Relaxed surfaces of SbKAc2Te2 (P-3m1)

Miller indices refer to the conventional cell with roughly a = 4.8 Å, c = 12.4 Å. A slab's termination, or an adsorbate's site, needn't be the most stable one. Unless it was free, the lattice is the bulk crystal's, which may come from another functional.

A (0001) slab (4 Ac, 2 K, 2 Sb and 4 Te atoms), relaxed in r2SCAN+rVV10:
12
Lattice="4.8061 0 0 0 8.3245 0 0 0 27.8215" pbc="T T F"
K 0 0.024 8.267
Te 0 2.779 10.115
Te 2.403 6.93 10.082
Ac 2.403 1.416 11.948
Ac 0 5.52 11.94
Sb 2.403 4.184 13.913
Sb 0 8.303 13.909
Ac 0 2.747 15.873
Ac 2.403 6.967 15.882
Te 2.403 1.383 17.706
Te 0 5.556 17.739
K 2.403 4.139 19.555

A (0001) slab (2 Ac, 1 K, 1 Sb and 2 Te atoms), relaxed in r2SCAN+rVV10 with the first 2 atoms held:
6
Lattice="4.8061 0 0 -2.4031 4.1622 0 0 0 25.6157" pbc="T T F"
Sb 0 0 11.705
Ac 0 2.775 13.671
Te 0 2.775 7.953
Ac 2.403 1.387 9.576
Te 2.403 1.387 15.71
K 0 0 17.526

A (01-12) slab (10 Ac, 5 K, 5 Sb and 10 Te atoms), relaxed in r2SCAN+rVV10:
30
Lattice="4.8061 0 0 0 14.6224 0 0 0 29.7178" pbc="T T F"
Te 2.403 7.627 7.817
K 0 5 7.933
Te 2.403 2.251 8.098
Ac 0 9.814 8.137
Sb 2.403 12.241 8.062
Ac 0 14.556 8.205
Ac 2.403 2.408 11.434
K 2.403 7.278 11.354
Te 0 9.884 11.385
Te 0 4.692 11.514
Ac 2.403 12.193 11.453
Sb 0 14.613 11.484
Ac 0 4.771 14.843
Te 2.403 12.292 14.781
Sb 2.403 2.37 14.859
Te 2.403 7.07 14.937
K 0 9.681 14.859
Ac 0 14.59 14.875
Te 0 0.047 18.204
Sb 0 4.749 18.233
Ac 2.403 2.332 18.284
Ac 2.403 7.168 18.265
Te 0 9.477 18.333
K 2.403 12.084 18.364
Ac 0 4.805 21.513
Te 2.403 2.488 21.62
Ac 0 9.548 21.581
Sb 2.403 7.12 21.656
K 0 14.362 21.785
Te 2.403 11.734 21.901

A (01-13) slab (20 Ac, 10 K, 10 Sb and 20 Te atoms), relaxed in r2SCAN+rVV10:
60
Lattice="9.6123 0 0 -2.4031 17.3331 0 0 0 30.2338" pbc="T T F"
K 0.001 3.78 7.949
Te 2.394 1.461 8.536
Te 7.22 1.463 8.536
Ac 2.405 16.602 9.091
Ac 7.209 16.574 9.111
Sb 0.012 14.29 9.408
Sb 4.797 14.287 9.406
Te -0.002 9.727 10.015
Te 4.81 9.755 10.034
Ac 2.4 11.957 9.976
Ac 7.214 11.96 9.966
K 2.444 7.281 10.759
K 7.171 7.279 10.761
Te 0.002 4.661 11.319
Te 4.807 4.648 11.374
Ac 2.423 2.373 11.736
Ac 7.191 2.373 11.736
Sb 0 0.014 12.295
Sb 4.807 0.004 12.292
Ac -0.002 14.956 12.737
Ac 4.809 14.955 12.735
Te 2.403 12.681 13.144
Te 7.211 12.678 13.135
K 0.001 10.113 13.583
K 4.805 10.113 13.598
Te 2.396 7.611 14.263
Te 7.216 7.612 14.266
Ac 0 5.341 14.616
Ac 4.806 5.342 14.617
Sb 2.403 2.998 15.117
Sb 7.209 2.998 15.117
Ac 0 0.655 15.617
Ac 4.806 0.656 15.618
Te 0.007 15.719 15.97
Te 4.799 15.718 15.968
K 7.21 13.217 16.636
K 2.402 13.217 16.651
Te 0 10.649 17.09
Te 4.805 10.652 17.099
Ac 2.405 8.374 17.497
Ac 7.207 8.376 17.499
Sb -0.001 5.993 17.942
Sb 4.806 5.983 17.938
Ac 2.383 3.624 18.498
Ac 7.228 3.624 18.498
Te -0.001 1.349 18.86
Te 4.804 1.336 18.915
K -0.041 16.049 19.475
K 4.845 16.051 19.473
Te 2.405 13.603 20.219
Te 7.205 13.575 20.199
Ac 0.003 11.373 20.258
Ac 4.801 11.37 20.268
Sb 2.391 9.04 20.826
Sb 7.219 9.043 20.828
Ac -0.002 6.728 21.143
Ac 4.807 6.756 21.123
Te 2.412 4.535 21.698
Te 7.199 4.534 21.698
K 4.805 2.217 22.285

A (01-11) slab (16 Ac, 8 K, 8 Sb and 16 Te atoms), relaxed in r2SCAN+rVV10:
48
Lattice="9.6123 0 0 -2.4031 12.7217 0 0 0 31.5327" pbc="T T F"
K 0.001 6.083 7.912
Te 2.386 8.395 8.41
Te 7.225 8.392 8.408
Ac 4.808 10.312 9.316
Ac -0.002 10.361 9.344
Sb 2.413 12.687 9.932
Sb 7.2 12.705 9.932
Ac 2.421 2.114 10.684
Ac 7.192 2.113 10.698
Te 0.001 4.412 11.08
Te 4.806 4.372 11.172
K 2.444 6.976 11.654
K 7.168 6.975 11.655
Te 0 9.505 12.49
Te 4.806 9.515 12.478
Ac 2.402 11.705 13.177
Ac 7.21 11.71 13.172
Sb 2.398 1.331 13.855
Sb 7.214 1.324 13.877
Ac 0 3.691 14.403
Ac 4.806 3.684 14.419
Te 2.398 5.868 15.104
Te 7.214 5.868 15.104
K -0.002 8.405 15.771
K 4.808 8.402 15.762
Te 2.408 10.939 16.429
Te 7.204 10.939 16.429
Ac 2.403 0.401 17.114
Ac 7.21 0.394 17.13
Sb -0.004 2.761 17.656
Sb 4.811 2.755 17.677
Ac 2.405 5.102 18.355
Ac 7.208 5.097 18.36
Te 4.806 7.302 19.043
Te 0 7.292 19.055
K 2.362 9.831 19.879
K 7.25 9.832 19.878
Te 0.001 12.435 20.361
Te 4.805 12.395 20.453
Ac 0.017 1.973 20.835
Ac 4.788 1.971 20.849
Sb 2.393 4.12 21.601
Sb 7.219 4.102 21.601
Ac 4.808 6.446 22.189
Ac -0.001 6.495 22.217
Te 2.42 8.412 23.123
Te 7.194 8.415 23.124
K 4.806 10.724 23.621
